Relaxed structures from a DFT study of interstitial C inside the layer in free-standing monolayer 2H-MoS2

They can include metastable forms and reference structures, such as a clean host or a free molecule. Learned potentials proposed many of the starting structures, and made any amorphous part.

A slab (CMo36S72), relaxed in HSE06:
109
Lattice="18.902 0 0 -9.451 16.3696 0 0 0 19" pbc="T T F"
S 7.877 14.835 7.422
S 6.297 1.827 8.44
S 9.455 1.827 8.44
S 4.72 4.548 8.444
S 7.876 4.549 8.44
S 11.031 4.548 8.444
S -3.148 7.276 8.444
S -0.002 7.276 8.444
S 3.145 7.271 8.439
S 6.298 7.27 8.434
S 9.453 7.27 8.433
S 12.607 7.271 8.438
S -4.718 10.004 8.429
S -1.575 10.006 8.434
S 1.568 10.004 8.43
S 4.708 9.989 8.417
S 7.875 9.99 8.408
S 11.043 9.99 8.416
S -6.279 12.738 8.413
S -3.146 12.739 8.429
S -0.004 12.739 8.429
S 3.129 12.738 8.414
S 6.224 12.686 8.388
S 9.528 12.686 8.386
S -7.915 15.493 8.439
S -4.734 15.475 8.434
S -1.575 15.47 8.433
S 1.584 15.474 8.434
S 4.765 15.493 8.439
S -0.014 1.817 8.47
S 3.138 1.829 8.45
S 12.613 1.829 8.45
S 15.766 1.817 8.47
S -1.575 4.549 8.461
S 1.568 4.546 8.453
S 14.184 4.546 8.453
C 7.876 15.675 8.837
Mo 7.876 13.693 9.828
Mo -7.863 13.649 9.948
Mo 4.712 13.649 9.949
Mo 3.141 0.005 9.988
Mo 6.299 0.006 9.982
Mo 9.453 0.006 9.982
Mo 12.611 0.005 9.988
Mo 15.766 0.017 10.039
Mo 18.888 0.018 10.039
Mo -1.575 2.743 10.022
Mo 1.571 2.735 10.01
Mo 4.723 2.732 9.993
Mo 7.876 2.732 9.988
Mo 11.029 2.732 9.993
Mo 14.181 2.735 10.009
Mo -3.15 5.466 10.002
Mo 0 5.466 10.002
Mo 3.148 5.46 9.994
Mo 6.3 5.459 9.988
Mo 9.452 5.459 9.987
Mo 12.603 5.46 9.993
Mo -4.725 8.191 9.985
Mo -1.575 8.193 9.989
Mo 1.574 8.191 9.986
Mo 4.723 8.186 9.979
Mo 7.876 8.187 9.974
Mo 11.028 8.186 9.978
Mo -6.297 10.918 9.968
Mo -3.149 10.921 9.979
Mo -0.001 10.921 9.979
Mo 3.146 10.918 9.969
Mo 6.29 10.907 9.953
Mo 9.461 10.907 9.952
Mo -4.723 13.649 9.974
Mo -1.575 13.649 9.978
Mo 1.572 13.649 9.974
S 6.333 12.761 11.441
S 9.419 12.761 11.439
S 3.152 1.817 11.543
S 6.301 1.82 11.535
S 9.45 1.82 11.535
S 12.6 1.817 11.543
S 1.577 4.559 11.55
S 4.727 4.552 11.539
S 7.876 4.551 11.535
S 11.025 4.552 11.539
S 14.174 4.559 11.549
S -3.152 7.291 11.54
S 0.001 7.291 11.541
S 3.152 7.285 11.534
S 6.303 7.284 11.528
S 9.449 7.284 11.528
S 12.6 7.285 11.534
S -4.728 10.016 11.525
S -1.575 10.017 11.531
S 1.577 10.016 11.526
S 4.727 10.015 11.515
S 7.876 10.022 11.507
S 11.024 10.015 11.514
S -6.304 12.738 11.513
S -3.151 12.741 11.525
S 0.001 12.741 11.526
S 3.154 12.738 11.514
S -7.867 15.439 11.539
S 4.717 15.44 11.54
S -4.727 15.463 11.528
S -1.575 15.466 11.528
S 1.576 15.463 11.528
S -0.001 1.843 11.578
S 15.752 1.843 11.578
S -1.575 4.569 11.558
S 7.876 15.412 11.553

A slab (CMo36S72, charge -2), relaxed in HSE06:
109
Lattice="18.902 0 0 -9.451 16.3696 0 0 0 19" pbc="T T F"
S 8.329 15.105 7.691
S -0.486 1.53 7.926
S -7.596 15.309 8.001
S 15.514 2.02 8.101
S 1.529 4.512 8.11
S -1.62 4.616 8.12
S -0.005 7.291 8.146
S 3.138 7.265 8.127
S 1.581 10.012 8.125
S 4.723 9.987 8.109
S 7.893 9.97 8.131
S 9.556 12.626 8.09
S -6.189 12.651 8.14
S 0.02 12.74 8.147
S 6.299 12.699 8.055
S 3.159 12.756 8.107
S 4.725 15.552 8.107
S 3.092 1.823 8.167
S 6.289 1.809 8.175
S 9.423 1.833 8.196
S 12.518 1.861 8.197
S 4.705 4.523 8.164
S 7.86 4.542 8.19
S 10.998 4.567 8.217
S 14.111 4.633 8.203
S -3.157 7.3 8.179
S 6.297 7.254 8.151
S 9.451 7.264 8.19
S 12.594 7.29 8.206
S -4.688 9.981 8.182
S -1.557 10.009 8.157
S 11.065 9.965 8.17
S -3.095 12.712 8.162
S -4.628 15.425 8.152
S -1.545 15.459 8.172
S 1.569 15.486 8.152
C 17.352 0.238 8.387
Mo -9.214 16.126 9.456
Mo 17.148 2.793 9.641
Mo 6.302 10.91 9.642
Mo -7.769 13.578 9.643
Mo 7.918 13.577 9.553
Mo 4.772 13.674 9.61
Mo 9.456 0 9.727
Mo 12.583 0.01 9.707
Mo 15.655 0.243 9.65
Mo 4.697 2.703 9.711
Mo 7.844 2.726 9.738
Mo 1.53 2.772 9.726
Mo 14.068 2.82 9.744
Mo -3.16 5.498 9.724
Mo 0 5.468 9.68
Mo 3.117 5.451 9.681
Mo 6.273 5.451 9.714
Mo -4.715 8.193 9.746
Mo -1.561 8.203 9.711
Mo 1.582 8.198 9.679
Mo 4.717 8.182 9.674
Mo 7.861 8.18 9.705
Mo 11.02 8.189 9.744
Mo -6.259 10.881 9.722
Mo -3.112 10.908 9.722
Mo 0.028 10.921 9.693
Mo 3.168 10.926 9.655
Mo 9.475 10.884 9.681
Mo -4.659 13.609 9.708
Mo -1.538 13.635 9.715
Mo 1.598 13.657 9.681
Mo -6.24 16.301 9.662
Mo -3.116 16.357 9.722
Mo 10.973 2.745 9.759
Mo 9.421 5.463 9.75
Mo 12.564 5.501 9.768
S -0.094 1.67 11.03
S 7.907 15.475 10.983
S 6.342 12.761 11.147
S 3.097 1.769 11.22
S 4.678 4.534 11.241
S -1.569 4.566 11.247
S 1.548 4.556 11.241
S 0.021 7.279 11.235
S 3.143 7.273 11.223
S 6.269 7.282 11.245
S 1.613 10.018 11.223
S 4.733 10.019 11.203
S 7.86 10.023 11.222
S -6.251 12.704 11.25
S 0.051 12.732 11.246
S 9.458 12.743 11.168
S 3.218 12.76 11.183
S -7.8 15.379 11.208
S 4.757 15.476 11.214
S 6.263 1.808 11.273
S 9.409 1.811 11.292
S 12.546 1.815 11.289
S 15.67 1.928 11.264
S 7.829 4.55 11.282
S 10.986 4.565 11.309
S 14.152 4.619 11.303
S -3.122 7.295 11.28
S 9.418 7.293 11.282
S 12.592 7.313 11.307
S -4.688 10.006 11.285
S -1.529 10.011 11.26
S 11.026 10.017 11.27
S -3.101 12.722 11.271
S -4.692 15.436 11.25
S -1.551 15.446 11.274
S 1.591 15.449 11.257

A slab (CMo36S72, charge +2), relaxed in rev-vdW-DF2:
109
Lattice="19.0201 0 0 -9.5101 16.4719 0 0 0 19" pbc="T T F"
S 12.649 1.841 7.533
S 15.824 1.845 7.515
S 0.017 1.902 7.525
S -1.592 4.608 7.535
S 14.24 4.597 7.533
S -3.179 7.336 7.55
S 4.723 15.547 7.535
S 7.871 15.506 7.524
S 1.567 15.557 7.55
S 6.312 1.835 7.636
S 9.482 1.843 7.575
S 1.606 4.574 7.603
S 4.754 4.551 7.642
S 7.909 4.579 7.606
S 11.069 4.591 7.565
S 0.011 7.324 7.566
S 3.186 7.309 7.605
S 6.345 7.318 7.62
S 9.499 7.333 7.606
S 12.655 7.339 7.575
S -4.766 10.077 7.592
S -1.584 10.068 7.567
S 1.598 10.059 7.576
S 4.773 10.058 7.605
S 7.946 10.08 7.642
S 11.077 10.088 7.636
S -3.174 12.814 7.598
S -0.001 12.809 7.567
S 3.173 12.801 7.566
S 6.352 12.794 7.603
S -7.86 15.519 7.646
S -1.6 15.561 7.592
S 3.177 1.761 7.722
S -6.359 12.844 7.702
S 9.574 12.84 7.722
S -4.793 15.557 7.702
Mo 9.515 0.006 9.138
Mo 12.665 0.009 9.106
Mo 15.814 0.012 9.089
Mo 18.916 0.06 9.051
Mo 11.085 2.754 9.125
Mo 14.244 2.757 9.09
Mo 17.407 2.771 9.089
Mo -0.011 5.494 9.135
Mo 12.668 5.495 9.125
Mo 15.835 5.499 9.106
Mo -1.586 8.232 9.128
Mo 14.263 8.229 9.138
Mo 0.007 10.977 9.136
Mo 1.588 13.73 9.128
Mo 4.746 13.735 9.135
Mo 6.372 0.003 9.2
Mo 4.752 2.739 9.24
Mo 7.922 2.75 9.177
Mo 1.568 2.755 9.185
Mo 3.168 5.489 9.189
Mo 6.341 5.489 9.193
Mo 9.505 5.494 9.163
Mo 1.586 8.233 9.151
Mo 4.758 8.234 9.181
Mo 7.927 8.236 9.193
Mo 11.09 8.236 9.177
Mo -3.157 10.972 9.154
Mo 3.173 10.982 9.151
Mo 6.34 10.984 9.189
Mo 9.514 10.987 9.24
Mo 12.694 10.952 9.2
Mo -4.708 13.7 9.224
Mo -1.57 13.72 9.154
Mo 7.908 13.737 9.185
Mo -7.877 13.771 9.365
Mo -6.354 16.408 9.366
C -8.323 15.787 10.275
S 9.531 1.831 10.715
S 12.679 1.839 10.676
S 15.819 1.848 10.654
S -0.077 1.859 10.687
S -1.617 4.58 10.68
S 1.55 4.595 10.738
S 7.938 4.577 10.749
S 11.103 4.571 10.708
S 14.257 4.572 10.676
S -3.17 7.307 10.693
S -0.013 7.319 10.707
S 3.158 7.33 10.744
S 9.515 7.308 10.749
S 12.69 7.303 10.715
S -4.715 10.022 10.733
S -1.567 10.049 10.708
S 1.583 10.068 10.715
S 4.741 10.072 10.744
S 0.024 12.805 10.708
S 3.165 12.824 10.707
S 6.306 12.832 10.738
S -1.527 15.545 10.733
S 1.597 15.563 10.693
S 4.735 15.582 10.68
S 7.861 15.608 10.687
S 6.374 1.832 10.781
S 3.137 1.869 10.812
S 4.755 4.595 10.774
S 6.338 7.322 10.759
S 11.111 10.036 10.781
S 7.908 10.056 10.774
S -6.221 12.69 10.809
S -3.103 12.773 10.754
S 9.46 12.82 10.812
S -4.59 15.514 10.808
S -7.408 15.258 11.485

A slab (CMo81S162, charge +2), relaxed in r2SCAN+rVV10:
244
Lattice="28.5506 0 0 -14.2753 24.7256 0 0 0 19" pbc="T T F"
S 15.846 1.838 7.542
S 19.014 1.835 7.525
S 22.182 1.836 7.518
S 25.359 1.843 7.525
S -1.589 4.611 7.546
S 17.428 4.588 7.535
S 20.6 4.591 7.519
S 23.777 4.597 7.518
S -3.175 7.343 7.537
S 19.015 7.338 7.535
S 22.193 7.341 7.525
S -4.762 10.083 7.538
S 20.607 10.084 7.542
S -3.169 12.822 7.549
S 1.587 21.059 7.549
S 3.162 23.809 7.538
S 6.328 23.804 7.537
S 9.488 23.796 7.546
S 9.502 1.843 7.612
S 12.676 1.841 7.569
S 0.022 1.904 7.551
S 1.609 4.577 7.628
S 7.921 4.575 7.635
S 11.089 4.586 7.595
S 14.258 4.588 7.561
S 0.012 7.328 7.577
S 3.185 7.309 7.623
S 6.345 7.311 7.632
S 9.509 7.325 7.613
S 12.675 7.333 7.586
S 15.844 7.336 7.558
S -1.579 10.076 7.555
S 1.599 10.064 7.587
S 4.768 10.06 7.611
S 7.933 10.067 7.616
S 11.097 10.077 7.606
S 14.262 10.082 7.586
S 17.431 10.083 7.561
S -6.351 12.825 7.55
S 0.011 12.816 7.564
S 3.186 12.811 7.587
S 6.356 12.814 7.606
S 9.523 12.822 7.616
S 12.686 12.828 7.613
S 15.848 12.829 7.595
S 19.019 12.827 7.569
S -7.939 15.567 7.576
S -4.759 15.567 7.557
S -1.58 15.565 7.555
S 1.598 15.561 7.567
S 4.773 15.561 7.587
S 7.947 15.566 7.611
S 11.117 15.576 7.632
S 14.274 15.579 7.635
S 17.43 15.575 7.612
S -9.524 18.317 7.627
S -6.347 18.314 7.583
S -3.171 18.314 7.559
S 0.006 18.311 7.555
S 3.182 18.309 7.564
S 6.359 18.309 7.587
S 9.538 18.313 7.623
S 11.116 21.044 7.628
S -7.931 21.063 7.631
S -4.759 21.065 7.583
S -1.586 21.064 7.557
S 4.76 21.055 7.555
S 7.935 21.051 7.577
S -6.35 23.815 7.627
S -3.176 23.818 7.576
S -0.007 23.813 7.55
S 12.638 23.754 7.551
S 6.323 1.833 7.674
S 4.758 4.548 7.672
S 12.715 18.331 7.672
S 15.85 18.333 7.674
S -11.117 21.09 7.74
S -12.618 23.769 7.677
S -9.547 23.808 7.74
S 3.183 1.763 7.76
S 14.34 21.088 7.76
Mo 12.696 0.004 9.12
Mo 15.859 0.005 9.098
Mo 19.022 0.007 9.088
Mo 22.182 0.011 9.088
Mo 25.338 0.012 9.092
Mo 28.446 0.06 9.065
Mo 11.108 2.752 9.148
Mo 14.274 2.753 9.113
Mo 17.438 2.754 9.089
Mo 20.602 2.757 9.074
Mo 23.766 2.762 9.071
Mo 26.934 2.776 9.092
Mo -0.016 5.502 9.138
Mo 12.688 5.498 9.137
Mo 15.855 5.5 9.107
Mo 19.022 5.502 9.084
Mo 22.189 5.505 9.074
Mo 25.357 5.51 9.088
Mo -1.595 8.245 9.111
Mo 14.272 8.244 9.133
Mo 17.44 8.245 9.107
Mo 20.609 8.246 9.089
Mo 23.78 8.248 9.088
Mo -3.176 10.989 9.102
Mo -0.001 10.987 9.124
Mo 15.858 10.988 9.137
Mo 19.028 10.988 9.113
Mo 22.201 10.989 9.098
Mo -4.758 13.731 9.107
Mo -1.584 13.733 9.111
Mo 1.589 13.733 9.128
Mo 4.762 13.734 9.15
Mo 17.446 13.73 9.148
Mo 20.62 13.728 9.12
Mo -6.338 16.473 9.126
Mo -3.167 16.479 9.111
Mo 0.004 16.481 9.113
Mo 3.176 16.483 9.128
Mo -4.746 19.224 9.129
Mo -1.579 19.229 9.111
Mo 1.59 19.231 9.111
Mo 4.76 19.233 9.124
Mo -3.16 21.978 9.126
Mo 0.005 21.98 9.107
Mo 3.171 21.982 9.102
Mo 6.337 21.984 9.111
Mo 9.502 21.988 9.138
Mo 6.387 0 9.224
Mo 9.536 0.003 9.158
Mo 7.936 2.75 9.199
Mo 1.569 2.762 9.202
Mo 3.169 5.494 9.201
Mo 6.348 5.491 9.204
Mo 9.52 5.496 9.172
Mo 1.583 8.24 9.152
Mo 4.76 8.237 9.18
Mo 7.932 8.24 9.178
Mo 11.103 8.243 9.159
Mo 3.174 10.985 9.151
Mo 6.347 10.986 9.168
Mo 9.519 10.988 9.169
Mo 12.688 10.989 9.159
Mo 7.934 13.736 9.168
Mo 11.106 13.736 9.178
Mo 14.276 13.733 9.172
Mo 6.349 16.484 9.151
Mo 9.521 16.485 9.18
Mo 12.695 16.482 9.204
Mo 15.862 16.478 9.199
Mo 19.041 16.466 9.158
Mo -11.082 19.194 9.224
Mo -7.911 19.216 9.17
Mo 7.931 19.235 9.152
Mo 11.102 19.234 9.201
Mo -9.463 21.947 9.246
Mo -6.322 21.969 9.17
Mo 12.668 21.986 9.202
Mo 4.758 2.741 9.262
Mo 14.281 19.234 9.262
Mo -12.636 22.024 9.389
Mo -11.116 24.656 9.389
C -13.097 24.046 10.285
S 19.026 1.842 10.64
S 22.183 1.851 10.633
S 25.332 1.858 10.636
S 17.449 4.581 10.649
S 20.608 4.586 10.633
S 23.763 4.589 10.633
S 19.032 7.324 10.649
S 22.193 7.327 10.64
S 9.551 1.83 10.724
S 12.709 1.831 10.683
S 15.868 1.835 10.656
S -0.083 1.867 10.683
S -1.634 4.595 10.663
S 1.545 4.608 10.735
S 7.952 4.586 10.75
S 11.123 4.58 10.71
S 14.287 4.579 10.676
S -3.197 7.333 10.652
S -0.028 7.336 10.69
S 3.158 7.343 10.735
S 6.349 7.336 10.744
S 9.529 7.329 10.727
S 12.7 7.324 10.7
S 15.868 7.322 10.672
S -4.767 10.071 10.652
S -1.601 10.075 10.668
S 1.572 10.079 10.698
S 4.753 10.08 10.723
S 7.933 10.076 10.728
S 11.109 10.07 10.719
S 14.283 10.065 10.7
S 17.454 10.063 10.676
S 20.62 10.066 10.656
S -6.339 12.808 10.664
S -3.174 12.815 10.662
S -0.007 12.821 10.676
S 3.165 12.824 10.699
S 6.34 12.823 10.718
S 9.516 12.818 10.728
S 12.692 12.809 10.727
S 15.871 12.803 10.71
S 19.044 12.803 10.683
S -7.909 15.541 10.691
S 14.279 15.546 10.75
S 17.466 15.539 10.724
S -4.745 15.553 10.67
S -1.582 15.563 10.667
S 1.583 15.57 10.679
S 4.752 15.572 10.699
S 7.922 15.569 10.723
S 11.097 15.559 10.744
S -9.466 18.262 10.74
S -6.309 18.288 10.697
S -3.153 18.304 10.673
S 0.006 18.314 10.667
S 3.169 18.321 10.676
S 6.333 18.324 10.698
S 9.495 18.319 10.735
S -4.717 21.045 10.697
S -1.567 21.058 10.67
S 1.59 21.067 10.662
S 4.75 21.074 10.668
S 7.908 21.082 10.69
S 11.057 21.084 10.735
S -6.273 23.792 10.74
S -3.139 23.805 10.691
S 0.014 23.811 10.664
S 3.17 23.818 10.652
S 6.327 23.828 10.652
S 9.479 23.843 10.663
S 12.617 23.864 10.683
S 6.385 1.833 10.79
S 3.138 1.871 10.82
S 4.76 4.604 10.776
S 12.668 18.301 10.776
S 15.88 18.28 10.79
S -10.982 20.938 10.815
S -7.853 21.018 10.758
S 14.224 21.072 10.82
S -9.349 23.767 10.815
S -12.179 23.515 11.482

A slab (CMo36S72, charge +1, net moment 1 μB), relaxed in rev-vdW-DF2:
109
Lattice="19.0201 0 0 -9.5101 16.4719 0 0 0 19" pbc="T T F"
S 7.697 15.424 7.648
S 0.029 1.974 7.8
S 6.276 12.737 7.833
S -7.789 15.512 7.805
S 4.658 15.538 7.832
S 6.362 1.841 7.938
S 9.518 1.839 7.926
S 12.676 1.848 7.905
S 15.857 1.882 7.879
S 4.775 4.589 7.938
S 7.948 4.589 7.933
S 11.115 4.593 7.937
S 14.281 4.599 7.945
S 3.163 7.31 7.943
S 6.352 7.324 7.927
S 9.535 7.33 7.937
S 1.556 10.044 7.937
S 4.73 10.035 7.905
S 7.939 10.054 7.906
S 11.123 10.068 7.945
S -0.034 12.797 7.937
S 3.117 12.781 7.887
S 9.559 12.793 7.881
S -1.598 15.555 7.943
S 1.545 15.55 7.904
S 3.196 1.845 7.972
S -1.576 4.574 7.966
S 1.606 4.567 7.976
S -3.168 7.314 7.978
S -0.009 7.306 7.966
S 12.697 7.331 7.961
S -4.76 10.071 7.978
S -1.606 10.054 7.967
S -6.337 12.821 7.967
S -3.188 12.811 7.966
S -4.753 15.579 7.976
Mo 9.418 16.424 8.947
Mo 7.884 13.679 9.348
Mo 6.277 16.46 9.346
Mo 4.725 13.709 9.415
Mo 3.177 0.025 9.548
Mo 6.353 0.018 9.52
Mo 9.507 0.005 9.495
Mo -1.538 2.709 9.493
Mo 1.61 2.738 9.546
Mo 14.274 2.745 9.476
Mo 4.799 2.771 9.515
Mo 7.948 2.759 9.501
Mo 11.106 2.752 9.491
Mo -3.159 5.476 9.54
Mo 0.013 5.477 9.535
Mo 3.192 5.493 9.521
Mo 6.363 5.504 9.502
Mo 9.528 5.501 9.505
Mo 12.693 5.494 9.52
Mo -4.753 8.237 9.544
Mo -1.585 8.227 9.542
Mo 1.582 8.226 9.519
Mo 4.758 8.231 9.496
Mo 7.937 8.243 9.492
Mo 11.104 8.245 9.521
Mo -6.347 10.998 9.541
Mo -3.178 10.985 9.542
Mo -0.012 10.974 9.516
Mo 3.156 10.968 9.479
Mo 6.323 10.964 9.452
Mo 9.514 10.989 9.478
Mo -4.76 13.744 9.536
Mo -1.595 13.729 9.519
Mo 1.567 13.72 9.479
Mo -7.933 13.786 9.495
Mo 3.146 16.466 9.451
C 0.762 0.435 10.68
S 7.945 15.57 10.757
S 12.693 1.812 11.039
S 15.856 1.759 10.994
S 4.755 10.073 11.047
S 7.916 10.086 11.04
S 3.174 12.814 11.027
S 6.332 12.822 10.976
S 9.452 12.853 10.996
S 4.76 15.545 10.975
S 1.591 15.553 11.046
S 9.532 1.835 11.065
S 3.263 1.884 11.105
S 6.381 1.852 11.084
S -1.566 4.524 11.093
S 14.268 4.546 11.084
S 1.62 4.587 11.095
S 4.794 4.6 11.084
S 7.947 4.588 11.072
S 11.104 4.572 11.075
S -3.167 7.308 11.11
S 0.009 7.311 11.103
S 3.185 7.328 11.081
S 6.355 7.337 11.066
S 9.511 7.331 11.076
S 12.677 7.319 11.1
S -4.764 10.075 11.111
S -1.584 10.067 11.102
S 1.589 10.068 11.074
S 11.071 10.084 11.085
S -3.173 12.823 11.103
S 0.004 12.814 11.074
S -6.374 12.854 11.094
S -4.726 15.581 11.096
S -1.571 15.566 11.081
S 0.098 1.906 11.348
S -7.806 15.6 11.352

A slab (CMo81S162, charge +1, net moment 1 μB), relaxed in r2SCAN+rVV10:
244
Lattice="28.5506 0 0 -14.2753 24.7256 0 0 0 19" pbc="T T F"
S 12.444 23.668 7.661
S 0.04 1.981 7.838
S -12.54 23.77 7.839
S 22.187 1.852 7.935
S 25.379 1.885 7.903
S 6.311 18.289 7.949
S 9.486 18.272 7.926
S 12.697 18.288 7.936
S 4.719 21.046 7.949
S 7.872 21.029 7.902
S 11.031 20.977 7.85
S 14.322 21.036 7.904
S 6.292 23.805 7.926
S 9.407 23.79 7.85
S 6.38 1.846 7.994
S 9.539 1.838 7.996
S 12.698 1.836 7.994
S 15.859 1.837 7.984
S 19.02 1.841 7.965
S 3.212 1.854 8.015
S -1.572 4.583 8.002
S 1.62 4.582 8.022
S 4.789 4.602 7.994
S 7.958 4.595 7.993
S 11.123 4.589 7.994
S 14.288 4.588 7.995
S 17.453 4.591 7.991
S 20.623 4.597 7.985
S 23.801 4.604 7.983
S -3.164 7.319 8.025
S 0.006 7.319 8.021
S 3.181 7.333 8.01
S 6.361 7.342 7.996
S 9.536 7.339 7.994
S 12.707 7.336 7.998
S 15.875 7.337 8.004
S 19.044 7.338 8.009
S 22.214 7.335 8.015
S -4.756 10.069 8.032
S -1.589 10.063 8.03
S 1.582 10.066 8.018
S 4.759 10.074 8.003
S 7.939 10.079 7.994
S 11.117 10.079 7.995
S 14.291 10.08 8.004
S 17.461 10.081 8.016
S 20.628 10.078 8.026
S -6.345 12.82 8.035
S -3.18 12.813 8.033
S -0.012 12.809 8.022
S 3.16 12.81 8.005
S 6.338 12.812 7.99
S 9.521 12.816 7.984
S 12.702 12.819 7.992
S 15.877 12.823 8.009
S 19.042 12.825 8.027
S 7.916 15.546 7.967
S -7.933 15.572 8.033
S -4.769 15.565 8.034
S -1.602 15.559 8.023
S 1.566 15.554 8.004
S 4.738 15.551 7.983
S 11.105 15.551 7.966
S 14.293 15.561 7.986
S 17.46 15.57 8.015
S -9.519 18.326 8.026
S -6.355 18.318 8.031
S -3.188 18.31 8.022
S -0.022 18.305 8.004
S 3.144 18.299 7.979
S 15.888 18.311 7.983
S -11.093 21.073 8.003
S -7.934 21.071 8.022
S -4.767 21.062 8.019
S -1.602 21.057 8.005
S 1.561 21.053 7.983
S -9.498 23.837 8.022
S -6.335 23.814 8.01
S -3.171 23.81 8.003
S -0.011 23.808 7.99
S 3.146 23.807 7.966
Mo 14.17 24.666 8.936
Mo 12.639 21.922 9.352
Mo 9.479 21.956 9.418
Mo 11.029 24.711 9.351
Mo 15.856 0.001 9.537
Mo -1.543 2.71 9.506
Mo 20.618 2.747 9.516
Mo 23.794 2.742 9.492
Mo 14.284 2.753 9.547
Mo 17.45 2.75 9.536
Mo 9.526 10.994 9.548
Mo 4.754 13.73 9.549
Mo 7.929 13.732 9.537
Mo 11.106 13.737 9.537
Mo 3.161 16.475 9.545
Mo 6.333 16.473 9.523
Mo 9.507 16.472 9.51
Mo 12.688 16.482 9.517
Mo 1.574 19.226 9.545
Mo 4.742 19.221 9.515
Mo 7.909 19.215 9.482
Mo 11.077 19.207 9.461
Mo 14.271 19.235 9.493
Mo -12.7 22.034 9.507
Mo -0.008 21.978 9.549
Mo 3.157 21.974 9.523
Mo 6.32 21.968 9.481
Mo 4.743 24.723 9.51
Mo 7.897 24.715 9.461
Mo 3.193 0.032 9.575
Mo 6.366 0.021 9.564
Mo 9.528 0.011 9.56
Mo 12.692 0.005 9.552
Mo 1.624 2.748 9.575
Mo 4.81 2.777 9.554
Mo 7.961 2.764 9.551
Mo 11.121 2.757 9.551
Mo -3.16 5.474 9.566
Mo 0.018 5.48 9.568
Mo 3.201 5.503 9.564
Mo 6.374 5.512 9.551
Mo 9.54 5.508 9.55
Mo 12.705 5.504 9.552
Mo 15.872 5.5 9.553
Mo 19.04 5.497 9.552
Mo 22.213 5.49 9.553
Mo -4.752 8.231 9.582
Mo -1.579 8.227 9.583
Mo 1.594 8.235 9.574
Mo 4.773 8.246 9.56
Mo 14.288 8.249 9.559
Mo 17.457 8.246 9.567
Mo 20.626 8.241 9.575
Mo 7.948 8.252 9.551
Mo 11.119 8.251 9.552
Mo -6.342 10.986 9.589
Mo -3.172 10.98 9.589
Mo 0 10.979 9.58
Mo 3.174 10.983 9.566
Mo 6.35 10.99 9.552
Mo 12.699 10.995 9.554
Mo 15.87 10.995 9.567
Mo 19.039 10.992 9.581
Mo -7.932 13.74 9.589
Mo -4.762 13.734 9.591
Mo -1.591 13.73 9.583
Mo 1.58 13.728 9.567
Mo 14.28 13.741 9.552
Mo 17.45 13.743 9.575
Mo -9.523 16.494 9.582
Mo -6.352 16.489 9.589
Mo -3.181 16.482 9.583
Mo -0.01 16.478 9.567
Mo 15.861 16.492 9.553
Mo -7.94 19.244 9.583
Mo -4.767 19.236 9.581
Mo -1.596 19.23 9.567
Mo -11.115 19.252 9.567
Mo -9.521 22.002 9.568
Mo -6.347 21.989 9.574
Mo -3.176 21.983 9.566
C 0.759 0.437 10.66
S 12.701 23.817 10.741
S 22.212 1.803 11.043
S 25.381 1.753 10.991
S 9.504 18.319 11.042
S 12.667 18.334 11.043
S 7.927 21.06 11.016
S 11.084 21.068 10.967
S 14.208 21.104 10.992
S 6.341 23.797 11.042
S 9.513 23.791 10.967
S 9.54 1.846 11.111
S 12.703 1.838 11.107
S 15.871 1.831 11.097
S 19.041 1.821 11.077
S 3.268 1.887 11.124
S 6.388 1.857 11.115
S -1.567 4.516 11.104
S 23.795 4.536 11.095
S 1.623 4.59 11.118
S 4.802 4.604 11.115
S 7.96 4.596 11.107
S 11.122 4.589 11.108
S 14.288 4.582 11.108
S 17.456 4.573 11.104
S 20.625 4.56 11.097
S -3.166 7.299 11.132
S 0.012 7.307 11.132
S 3.194 7.331 11.122
S 6.369 7.339 11.111
S 9.536 7.338 11.108
S 12.701 7.333 11.111
S 15.869 7.327 11.116
S 19.038 7.318 11.122
S 22.209 7.307 11.127
S -4.757 10.061 11.143
S -1.581 10.06 11.14
S 1.595 10.067 11.13
S 4.771 10.076 11.116
S 7.944 10.082 11.107
S 11.112 10.083 11.108
S 14.279 10.079 11.117
S 17.449 10.074 11.129
S 20.62 10.067 11.138
S -6.348 12.819 11.146
S -3.173 12.815 11.144
S 0.002 12.815 11.133
S 3.177 12.819 11.117
S 6.349 12.824 11.103
S 9.521 12.829 11.097
S 12.688 12.831 11.104
S 15.856 12.828 11.122
S 19.029 12.824 11.139
S -7.941 15.576 11.144
S -4.763 15.57 11.144
S -1.588 15.567 11.134
S 1.587 15.567 11.116
S 4.758 15.568 11.096
S 7.927 15.571 11.08
S 11.098 15.579 11.077
S 14.261 15.582 11.097
S 17.433 15.58 11.128
S -9.537 18.335 11.133
S -6.354 18.326 11.14
S -3.176 18.32 11.133
S -0.001 18.316 11.116
S 3.172 18.315 11.091
S 6.341 18.316 11.063
S 15.826 18.339 11.096
S -11.148 21.111 11.104
S -7.941 21.082 11.132
S -4.76 21.073 11.13
S -1.586 21.067 11.117
S 1.587 21.062 11.095
S 4.758 21.059 11.063
S -9.489 23.836 11.118
S -6.329 23.826 11.122
S -3.163 23.819 11.116
S 0.005 23.812 11.103
S 3.173 23.805 11.08
S 0.101 1.893 11.338
S -12.585 23.866 11.339
